Relaxed structures: β-Al0.25In0.25Ga1.5O3/β-Al1.25In0.25Ga0.5O3 on β-Al0.5Ga1.5O3(010)

Each layer is strained to the substrate's lattice, and an alloy is one ordered cell. In a superlattice, the layers' middles were held while the interfaces relaxed.

A superlattice of the two layers (Al22Ga27In7O84), relaxed in r2SCAN:
140
Lattice="5.761 0 0 -2.9107 11.788 0 0 0 21.3651" pbc="T T T"
Ga 4.273 0.95 0.003
In 2.951 4.016 0.033
O 0.089 6.006 0.037
O 2.85 6.128 0.035
Al -0.05 7.884 0.014
O 0.088 9.789 0.02
O 2.66 9.903 0.018
Al -1.497 10.673 0.007
Ga 1.258 1.746 1.537
O -1.224 7.934 1.504
O 1.283 8.059 1.494
Al 1.488 9.932 1.541
O -1.469 11.614 1.504
O 1.465 3.788 1.567
O 4.341 3.907 1.563
Ga 0.037 4.96 1.553
Ga 2.896 7.15 1.558
O 1.345 11.745 1.552
Ga 4.262 0.935 3.106
O 0.109 1.8 3.096
O 2.67 1.871 3.093
In 2.967 4.024 3.103
O 0.088 5.945 3.111
O 2.864 6.147 3.098
Ga -0.087 7.86 3.09
O 0.148 9.797 3.101
O 2.628 9.835 3.096
Ga -1.502 10.678 3.088
Ga 1.264 1.768 4.653
O 1.484 3.79 4.653
O 4.332 3.911 4.653
Ga 0.043 4.935 4.653
Ga 2.889 7.123 4.653
O -1.252 7.944 4.653
O 1.291 8.042 4.653
Al 1.491 9.917 4.653
O -1.47 11.649 4.653
O 1.357 11.732 4.653
Ga 4.267 0.932 6.205
O 0.103 1.819 6.205
O 2.674 1.873 6.205
In 2.973 4.02 6.205
O 0.085 5.932 6.205
O 2.861 6.136 6.205
Ga -0.076 7.85 6.205
O 0.15 9.796 6.205
O 2.628 9.836 6.205
Ga -1.5 10.665 6.205
Ga 2.887 7.131 7.749
Ga 1.25 1.761 7.773
O 1.472 3.779 7.752
O 4.33 3.894 7.759
Ga 0.034 4.932 7.752
O -1.252 7.947 7.757
O 1.291 8.051 7.762
Al 1.489 9.928 7.76
O -1.466 11.65 7.755
O 1.36 11.746 7.766
Ga 4.272 0.943 9.327
In 2.95 4.012 9.297
O 0.097 5.938 9.292
O 2.861 6.137 9.294
Ga -0.08 7.859 9.314
O 0.148 9.808 9.308
O 2.629 9.852 9.311
Ga -1.5 10.692 9.323
O 0.142 1.768 9.367
O 2.658 1.855 9.361
O 1.445 3.714 10.836
O 4.337 3.905 10.819
Ga 0.049 4.93 10.836
Ga 2.895 7.144 10.831
Al 1.29 1.726 10.867
O -1.227 7.932 10.886
O 1.285 8.059 10.894
Al 1.484 9.946 10.854
O -1.464 11.657 10.888
O 1.344 11.764 10.894
In 2.952 3.994 12.344
O 0.094 5.996 12.34
O 2.847 6.11 12.346
Al 4.288 0.958 12.362
O 0.129 1.721 12.36
O 2.698 1.823 12.354
Al -0.048 7.88 12.365
O 0.088 9.79 12.358
O 2.67 9.899 12.36
Al -1.493 10.683 12.363
O 4.248 0.018 13.86
Al 1.277 1.701 13.862
O 1.431 3.7 13.853
O 4.349 3.896 13.857
Ga 0.05 4.947 13.855
Ga 2.903 7.159 13.851
O -1.202 7.919 13.861
O 1.275 8.067 13.862
Al 1.477 9.97 13.857
O -1.461 11.622 13.86
Al 4.281 0.955 15.361
O 0.13 1.697 15.361
O 2.689 1.815 15.361
In 2.939 3.992 15.361
O 0.098 6.009 15.361
O 2.849 6.117 15.361
Al -0.052 7.89 15.361
O 0.088 9.798 15.361
O 2.66 9.91 15.361
Al -1.498 10.688 15.361
O 4.244 0.018 16.862
Al 1.277 1.695 16.862
O 1.424 3.698 16.862
O 4.349 3.891 16.862
Ga 0.045 4.946 16.862
Ga 2.902 7.167 16.862
O -1.205 7.931 16.862
O 1.273 8.072 16.862
Al 1.474 9.973 16.862
O -1.462 11.618 16.862
Al 4.284 0.962 18.353
O 0.132 1.705 18.361
O 2.691 1.822 18.367
In 2.944 4.007 18.37
O 0.097 6.007 18.368
O 2.852 6.128 18.372
Al -0.056 7.885 18.364
O 0.085 9.788 18.366
O 2.667 9.894 18.363
Al -1.497 10.686 18.368
Al 1.295 1.711 19.845
O 1.331 11.764 19.812
O 1.438 3.726 19.87
O 4.345 3.917 19.882
Ga 0.051 4.958 19.883
Ga 2.907 7.163 19.886
O -1.199 7.922 19.877
O 1.274 8.062 19.875
Al 1.479 9.949 19.868
O -1.466 11.62 19.875
O 0.137 1.779 21.327
O 2.657 1.861 21.335
